Relaxed structures: amorphous In61Ga26Sn13 oxide

A learned potential made each cell by melting and quenching, and DFT then relaxed it at 0 K.

A cell of the glass, with its volume free (Ga10In24O61Sn5), relaxed in r2SCAN+rVV10:
100
Lattice="10.8307 0 0 0 10.8307 0 0 0 10.8307" pbc="T T T"
O 2.978 5.865 0.09
O 6.805 4.758 0.317
O 8.574 7.559 0.56
O 2.708 0.897 0.737
Ga 6.707 0.88 0.685
O 8.493 1.669 0.845
O 9.986 4.792 0.902
O 7.668 10.063 0.941
O 5.113 10.538 1.004
O 1.807 3.465 1.198
In 8.311 3.651 1.332
O 5.258 7.04 1.276
O 10.495 10.313 1.343
In 3.811 2.731 1.546
O 0.026 7.43 1.661
O 2.65 8.428 1.682
O 6.006 2.336 1.783
Ga 5.963 5.415 1.906
Sn 3.231 6.52 2.014
In 6.14 8.926 2.031
Ga 0.892 8.94 2.286
O 4.336 4.639 2.352
In 3.491 10.428 2.389
In 0.316 4.165 2.549
In 9.125 0.741 2.659
O 7.629 5.438 2.681
In 9.062 7.11 2.669
O 1.698 5.697 3.002
O 9.307 2.999 3.107
O 1.605 10.453 3.189
O 3.772 1.658 3.366
O 7.6 8.327 3.421
O 7.286 0.356 3.64
O 4.788 9.409 3.701
O 4.268 6.661 3.752
In 5.925 1.937 3.92
O 9.971 5.708 4.034
O 0.325 8.302 4.073
O 0.811 2.964 4.22
O 6.054 4.001 4.431
Ga 0.805 6.542 4.422
O 10.039 0.48 4.545
Ga 2.448 2.256 4.528
In 8.131 4.613 4.581
Ga 4.465 4.992 4.579
In 7.365 9.645 5.078
In 0.881 10.045 5.128
Ga 10.118 2.251 5.151
O 3.398 3.638 5.363
In 4.106 7.953 5.362
O 8.353 2.796 5.527
O 2.182 6.399 5.612
O 2.179 0.931 5.751
O 5.545 1.302 5.879
O 4.724 6.028 6.181
O 8.905 8.803 6.234
O 7.69 5.785 6.303
O 5.73 9.038 6.289
O 2.671 9.235 6.3
In 4.073 0.017 6.541
O 10.588 5.156 6.778
O 10.536 2.353 6.978
In 7.204 2.07 7.088
Ga 3.858 3.318 7.126
Ga 6.116 5.411 7.128
In 9.261 6.93 7.099
O 7.712 0.09 7.216
O 0.272 10.312 7.17
O 0.387 7.62 7.319
O 5.66 3.579 7.449
Sn 1.542 5.94 7.436
In 1.304 1.355 7.732
Ga 9.313 10.094 7.701
O 3.417 1.729 7.922
O 2.817 4.492 8.124
Sn 1.439 8.968 8.328
In 6.424 9.496 8.274
In 9.913 3.906 8.359
O 2.711 7.403 8.486
O 4.495 10.116 8.468
O 7.998 3.206 8.695
O 5.74 5.686 8.933
O 8.382 8.811 8.858
O 9.009 5.972 9.013
O 1.955 10.68 9.225
O 0.718 5.25 9.328
O 9.84 0.133 9.479
O 0.851 2.547 9.523
In 6.045 3.501 9.624
O 6.067 1.375 9.806
In 4.259 7.05 9.772
O 5.933 8.2 9.831
In 4.007 0.678 9.888
O 0.185 8.488 9.939
In 7.326 6.645 10.014
Sn 2.169 4.068 10.12
O 4.009 3.149 10.3
In 10.495 6.531 10.612
Sn 9.248 9.427 10.663
In 0.706 0.785 10.75

A cell of the glass, with its volume free (Ga10In24O61Sn5), relaxed in r2SCAN+rVV10:
100
Lattice="10.8433 0 0 0 10.8433 0 0 0 10.8433" pbc="T T T"
O 7.808 8.669 0.482
Sn 1.423 0.329 0.595
Ga 4.302 2.45 0.707
O 8.15 2.547 0.779
O 8.834 5.679 0.757
O 6.049 6.262 0.754
In 6.527 10.213 1.047
O 10.394 10.423 0.977
O 5.533 3.835 1.234
In 3.067 8.401 1.25
O 5.574 1.16 1.365
In 10.802 6.058 1.63
O 0.927 1.837 1.841
In 7.75 7.165 1.844
In 9.8 2.628 2.023
O 1.563 7.203 2.011
O 2.461 10.223 2.028
Ga 4.96 5.381 2.297
O 3.528 2.282 2.419
O 0.206 4.212 2.505
O 5.081 9.41 2.463
Ga 1.88 3.266 2.628
O 4.116 7.028 2.641
In 6.442 2.454 2.731
O 7.813 10.644 2.73
O 9.58 7.459 2.805
O 3.072 4.748 2.903
In 9.9 10.091 2.995
In 4.017 0.333 3.063
O 6.5 6.667 3.415
O 8.115 3.34 3.623
O 9.956 1.312 3.752
O 5.563 4.195 3.794
In 2.347 6.555 3.848
Ga 5.137 8.093 3.847
O 0.602 9.036 4.002
O 5.741 1.026 4.296
O 1.886 2.885 4.523
Ga 7.156 10.446 4.482
In 3.781 3.795 4.818
In 7.205 5.135 4.793
O 0.535 6.107 4.842
Sn 10.088 7.635 4.82
O 8.864 9.328 4.841
Ga 0.477 1.848 4.925
O 3.173 0.215 4.985
O 3.488 8.016 5.008
Ga 8.488 2.318 5.152
O 6.139 9.015 5.155
O 8.501 6.609 5.538
In 1.884 9.545 5.583
O 10.107 3.048 5.738
O 7.947 0.71 5.824
O 2.976 5.441 5.777
O 0.439 0.417 6.094
In 4.55 0.997 6.284
O 5.844 5.933 6.271
O 4.676 3.024 6.511
O 7.703 3.706 6.46
In 7.064 7.681 6.608
O 0.057 8.457 6.558
In 1.079 5.202 6.672
In 9.428 10.184 6.714
In 3.859 7.029 6.966
O 2.741 9.095 7.509
Sn 9.496 3.654 7.593
O 10.013 5.611 7.633
In 5.904 4.255 7.695
O 0.838 3.419 7.85
O 2.72 1.201 7.945
O 7.956 9.148 7.862
O 5.304 0.2 7.986
In 0.503 1.233 8.038
O 5.455 8.106 7.971
O 1.973 6.542 8.082
O 9.182 1.736 8.213
In 0.971 8.418 8.533
O 10.531 10.213 8.588
O 4.566 5.581 8.722
Ga 6.535 9.949 8.73
In 3.617 10.298 9.061
O 7.359 6.153 9.198
Ga 2.502 2.352 9.396
O 6.473 3.039 9.356
O 8.978 3.985 9.518
Sn 9.559 5.95 9.609
Ga 8.032 2 9.729
Sn 5.554 7.122 9.784
O 10.201 7.808 9.757
In 2.557 5.571 9.865
O 7.618 0.166 9.977
O 0.853 1.681 10.03
O 5.405 9.317 10.183
In 9.303 9.627 10.209
O 2.004 9.524 10.253
O 3.216 3.668 10.429
O 0.555 5.487 10.496
O 3.642 7.219 10.519
O 3.385 1.062 10.595
In 7.145 4.486 10.798

A cell of the glass, with its volume free (Ga11In23O61Sn5), relaxed in r2SCAN+rVV10:
100
Lattice="10.8941 0 0 0 10.8941 0 0 0 10.8941" pbc="T T T"
O 5.492 4.137 0.146
O 7.846 3.107 0.214
O 1.633 4.648 0.208
In 5.865 9.507 0.178
In 8.69 7.551 0.543
Ga 7.328 4.86 0.624
In 5.869 2.003 0.726
O 4.695 0.271 0.946
O 0.262 2.395 0.913
In 3.607 4.689 0.905
In 9.135 1.617 0.994
O 7.393 0.232 1.065
O 1.638 7.597 1.068
O 9.144 5.679 1.151
Sn 10.754 4.515 1.333
In 0.637 9.428 1.479
O 9.518 9.089 1.551
O 2.101 0.041 1.669
Ga 1.896 1.925 1.816
O 6.831 8.521 1.883
O 3.129 3.238 2.342
O 6.789 5.607 2.255
O 6.454 2.607 2.633
O 9.473 3.425 2.615
O 3.909 5.862 2.674
Sn 8.104 10.054 2.701
In 3.833 10.381 2.73
O 9.565 0.582 2.764
O 0.785 5.427 2.889
In 5.622 7.141 3.026
In 2.264 7.182 3.066
O 4.032 8.467 3.225
In 7.618 4.147 3.442
O 1.065 8.83 3.468
O 1.177 1.831 3.604
O 4.066 1.152 3.863
In 3.393 4.334 4.102
In 10.065 2.029 4.202
O 6.942 10.859 4.206
O 8.985 9.185 4.429
In 5.943 1.799 4.482
Ga 2.509 1.397 4.81
O 5.357 4.111 4.835
O 8.717 5.391 4.827
In 0.188 5.575 4.867
O 2.337 5.962 5.045
O 6.395 7.354 4.97
O 7.996 2.74 5.077
In 0.335 9.454 5.294
O 2.256 10.604 5.395
In 8.549 7.382 5.484
O 10.636 3.617 5.612
O 2.608 3.018 5.73
O 10.639 7.395 5.718
O 10.161 0.52 5.82
In 8.159 10.549 5.902
O 5.109 10.173 6.418
O 5.141 1.99 6.468
Sn 8.565 4.157 6.487
Sn 5.666 8.282 6.598
Ga 5.17 3.82 6.656
O 3.665 8.088 6.806
Ga 1.178 3.341 6.851
O 7.709 8.663 6.986
Ga 2.966 9.866 6.953
In 2.616 6.387 7.194
O 1.169 9.355 7.292
O 1.029 5.071 7.402
O 8.911 5.947 7.511
O 7.538 0.723 7.563
O 6.793 4.088 7.606
O 4.062 4.878 7.673
O 9.34 2.943 7.83
Sn 5.374 0.661 7.938
In 10.286 1.009 7.973
O 6.093 7.014 8.049
O 9.68 9.926 8.202
O 3.424 0.165 8.324
O 1.067 2.232 8.336
Ga 7.905 7.25 8.624
In 10.673 5.73 8.912
Ga 0.273 8.848 8.852
In 7.707 2.594 9.042
O 1.579 7.234 8.968
O 6.14 10.184 9.14
Ga 8.056 10.318 9.11
In 5.425 5.412 9.223
O 5.751 1.992 9.432
O 9.839 7.52 9.472
O 9.008 0.975 9.822
O 7.68 8.649 10.021
Ga 1.123 3.027 10.119
O 10.355 4.091 10.094
O 7.345 6.002 10.068
O 0.943 9.895 10.257
In 2.871 0.013 10.376
O 3.962 6.242 10.432
Ga 2.702 7.563 10.462
O 3.835 9.021 10.579
O 2.604 2.059 10.779

A cell of the glass, with its volume free (Ga10In24O61Sn5), relaxed in r2SCAN+rVV10:
100
Lattice="10.8453 0 0 0 10.8453 0 0 0 10.8453" pbc="T T T"
Sn 4.474 8.139 0.085
O 5.315 10.312 0.126
O 8.195 9.262 0.179
In 1.065 8.685 0.526
In 9.419 0.19 0.605
O 0.419 4.316 0.556
O 8.485 4.141 0.732
O 2.889 1.819 0.765
Ga 7.412 5.829 1.066
O 3.404 4.732 1.219
O 6.053 7.276 1.246
O 10.723 1.819 1.261
O 5.621 2.436 1.539
Ga 9.772 3.373 1.826
O 3.566 7.855 1.895
Sn 7.384 8.74 1.892
Ga 3.88 3.076 1.984
O 0.576 7.34 2.03
O 0.412 10.086 2.046
In 1.414 5.472 2.057
O 8.552 7.159 2.131
In 5.649 0.499 2.163
O 8.124 10.66 2.296
O 3.535 10.809 2.616
In 1.582 0.905 2.653
In 4.589 6.011 2.807
O 6.963 5.19 2.899
O 5.87 9.468 2.976
O 8.463 2.835 3.127
O 10.53 4.522 3.112
O 2.474 2.691 3.159
O 4.793 3.923 3.523
In 0.134 8.655 3.642
Sn 3.884 9.086 3.606
Ga 6.627 3.418 3.705
O 2.593 5.575 3.727
In 8.815 5.868 3.746
In 8.604 0.928 3.961
O 6.45 1.446 4.047
O 0.106 1.537 4.092
O 4.674 7.388 4.413
O 2.049 8.654 4.465
Ga 10.466 3.361 4.681
O 9.798 7.385 4.788
O 9.757 10.156 4.833
In 3.092 3.575 4.934
O 3.966 10.316 5.338
O 9.225 4.694 5.412
In 2.812 6.862 5.442
O 6.638 3.878 5.606
O 1.121 3.809 5.68
In 5.614 0.671 5.801
O 9.28 2.081 5.77
Ga 10.646 0.716 5.9
O 6.708 9.683 5.869
O 3.794 5.14 6.085
O 4.15 2.223 6.316
Ga 5.535 5.136 6.392
In 10.301 6.205 6.51
In 8.671 9.29 6.507
O 1.419 6.479 6.915
Ga 3.166 9.893 6.941
O 1.205 1.216 6.978
In 8.2 3.339 6.973
O 6.615 6.503 6.967
O 3.717 8.067 7.11
In 5.776 8.428 7.354
O 9.822 10.776 7.445
O 6.646 1.616 7.489
O 9.315 7.645 7.559
In 0.974 3.224 7.657
O 1.569 9.481 7.726
O 10.175 4.605 7.826
Ga 5.024 2.59 7.879
O 5.163 4.429 8.226
O 4.436 10.591 8.223
O 7.502 9.322 8.391
Ga 0.532 0 8.481
In 1.984 7.568 8.555
O 7.763 3.951 8.891
In 6.75 5.888 8.994
In 6.7 0.144 9.197
O 2.341 3.666 9.226
O 10.556 2.575 9.346
O 5.607 7.651 9.357
O 1.82 0.913 9.527
In 9.244 8.255 9.529
O 4.979 1.996 9.654
In 9.695 4.63 9.824
O 0.345 7.36 9.876
In 3.893 4.827 9.978
Sn 3.661 0.406 10.084
O 3.171 6.742 10.085
O 10.609 10.017 10.058
O 8.389 6.375 10.231
O 7.839 1.241 10.519
O 2.87 9.368 10.458
Sn 1.246 2.573 10.61
In 6.804 3.002 10.67
O 5.956 4.94 10.824

A cell of the glass, with its volume free (Ga10In24O61Sn5), relaxed in r2SCAN+rVV10:
100
Lattice="10.8668 0 0 0 10.8668 0 0 0 10.8668" pbc="T T T"
O 4.089 8.878 0.202
Ga 8.488 0.213 0.415
O 6.691 2.779 0.434
O 2.921 3.092 0.528
O 9.571 6.853 0.454
In 10.262 3.217 0.562
O 9.737 9.689 0.623
Ga 0.547 6.24 0.752
O 6.839 10.365 0.924
Ga 3.038 10.222 1.055
In 4.854 2.704 1.194
In 7.751 5.883 1.267
O 0.918 1.764 1.39
In 4.521 7.205 1.411
O 9.169 1.504 1.529
O 4.296 0.616 1.624
O 0.64 4.564 1.874
O 5.727 5.572 1.927
Ga 9.607 8.334 1.979
O 8.836 4.305 2.206
O 0.181 7.126 2.51
O 7.941 7.642 2.502
In 0.102 0.332 2.599
O 3.089 6.389 2.596
O 2.187 9.581 2.58
In 1.901 2.997 2.739
Sn 5.802 10.659 2.697
O 5.316 8.653 2.865
O 6.24 1.804 3.068
In 8.164 2.505 3.077
O 3.923 3.348 3.126
O 9.976 9.589 3.312
In 10.343 5.274 3.518
In 4.625 5.297 3.754
In 1.855 7.576 3.752
O 1.716 1.092 3.916
O 7.224 10.183 4.056
O 9.714 1.336 4.161
Sn 6.86 8.17 4.196
Ga 2.703 10.453 4.228
O 4.505 0.079 4.399
O 0.69 3.67 4.511
In 4.807 2.174 4.664
O 8.874 6.087 4.685
O 6.209 6.383 4.696
O 8.447 3.42 5.069
In 9.116 10.325 5.149
O 3.244 5.9 5.197
O 0.687 6.337 5.15
O 2.58 8.851 5.216
O 5.711 3.994 5.28
Sn 10.164 2.549 5.733
Sn 7.418 5.051 5.7
O 8.099 8.475 5.85
O 10.689 9.174 5.877
O 3.1 3.136 6.083
Sn 1.72 4.796 6.053
In 9.892 7.253 6.168
O 5.473 8.498 6.153
O 5.404 1.587 6.588
O 2.841 0.119 6.695
O 8.864 1.018 6.744
In 4.796 10.379 6.656
O 0.547 1.426 6.822
In 3.945 7.09 6.761
O 10.787 4.126 6.966
In 1.428 9.459 7.079
Ga 2.317 1.805 7.162
O 8.253 5.943 7.292
In 4.907 3.67 7.371
O 5.498 5.794 7.416
In 7.059 7.739 7.612
O 2.62 5.394 7.743
In 7.119 1.284 7.917
O 6.994 3.339 8.048
O 2.886 8.351 8.071
O 10.556 7.065 8.153
In 10.207 0.844 8.534
O 5.819 10.639 8.46
In 10.019 5.143 8.677
O 0.201 9.898 8.679
O 2.762 2.421 8.804
O 5.44 7.812 8.983
O 8.035 8.715 9.189
O 4.816 4.119 9.43
Ga 5.291 5.976 9.37
O 8.392 0.846 9.567
In 2.674 4.446 9.676
O 0.243 2.189 9.781
In 10.086 8.41 9.751
Ga 7.097 3.826 9.856
Ga 2.814 7.966 9.858
O 8.959 4.015 10.014
In 6.178 9.41 10.056
O 0.701 4.976 10.187
O 6.909 5.692 10.227
Ga 1.925 1.695 10.432
O 3.66 6.328 10.379
O 2.269 10.794 10.423
O 1.219 7.789 10.744
